Computed properties of Mn4Pt16BiSb (I4/mmm)

This crystal was built from Mn2Pt8Sb (P4/mmm; itself a constructed crystal) by replacing 50% of the Sb by Bi in an ordered pattern.

Structure relaxed by PBEsol in the program VASP. Relaxed separately: the machine-learned potential MACE-MPA-0 and r2SCAN (VASP).

Computing times, on virtual CPUs of a shared Intel Xeon server
Method | k-points | One run
PBEsol (VASP) | 5×5×5 | not given
r2SCAN (VASP) | 5×5×5 | not given
OFR2 (VASP) | 5×5×5 | not given
MACE-MPA-0 | n/a | under 1 s on 1 CPU
PBEsol+DMFT (w2dynamics) | 6×6×6 | 13 min on 16 CPUs
One run is the wall time to compute the 22-atom cell from scratch, at fixed geometry with those k-points, plus any analysis of its bands, orbitals and charges, which differs between methods. DMFT's k-points and times are for primitive cells, which can have fewer atoms, and one run covers its bands and all the iterations of its loop.

The formation energy's elemental references include antiferromagnetic fcc Mn. Bulk Mn4Pt16BiSb was computed with parallel spins. At its relaxed geometry under PBEsol, one antiparallel start ends about 115 meV per magnetic atom higher, and no other order was tried.

data_Mn4Pt16BiSb
_symmetry_space_group_name_H-M 'I4/mmm'
_symmetry_Int_Tables_number 139
_cell_length_a 5.511
_cell_length_b 5.511
_cell_length_c 23.172
_cell_angle_alpha 90
_cell_angle_beta 90
_cell_angle_gamma 90
loop_
_atom_site_label
_atom_site_fract_x
_atom_site_fract_y
_atom_site_fract_z
Mn1 0 0.5 0.1667
Bi1 0 0 0
Sb1 0 0 0.5
Pt1 0.25 0.25 0.25
Pt2 0 0 0.1669
Pt3 0 0 0.3321
Pt4 0.252 0.252 0.0846

Formation energy (eV/atom): PBEsol gives −0.263, MACE-MPA-0 gives −0.310, r2SCAN gives −0.436
Spin moment per atom (μB): PBEsol gives 0.79, r2SCAN gives 0.86
Volume per atom (Å³): PBEsol gives 15.99, MACE-MPA-0 gives 16.63, r2SCAN gives 16.42
Bulk modulus (GPa): MACE-MPA-0 gives 193

It has no band gap in PBEsol, and the states at the Fermi level are mainly Pt d. Dynamical mean-field theory (PBEsol+DMFT in w2dynamics; U = 6 eV and J = 0.76 eV on Mn d; a static U of 2 eV on Sb p) describes the paramagnet at 600 K. Such results depend on U and J, and some true Mott insulators stay metals. The paramagnet is a metal whose carriers scatter off the localised d electrons of Mn, so no mass enhancement is given. It has unscreened d moments of up to 3.9 μB.

At 0 K, MACE-MPA-0 finds no imaginary vibration at the zone centre. Its PBEsol energy of mixing from Mn2Pt8Sb and Mn2Pt8Bi in the P4/mmm structure is +6 meV/atom.